Relaxed crystal structures

Ti6CSe2 (P-62m), relaxed in r2SCAN:
{"group": "P-62m", "cell": {"a": 6.677, "c": 3.335}, "sites": [["Ti", "3f", 0.2336, 0, 0], ["Ti", "3g", 0.6134, 0, 0.5], ["Se", "2c", "1/3", "2/3", 0], ["C", "1b", 0, 0, 0.5]]}
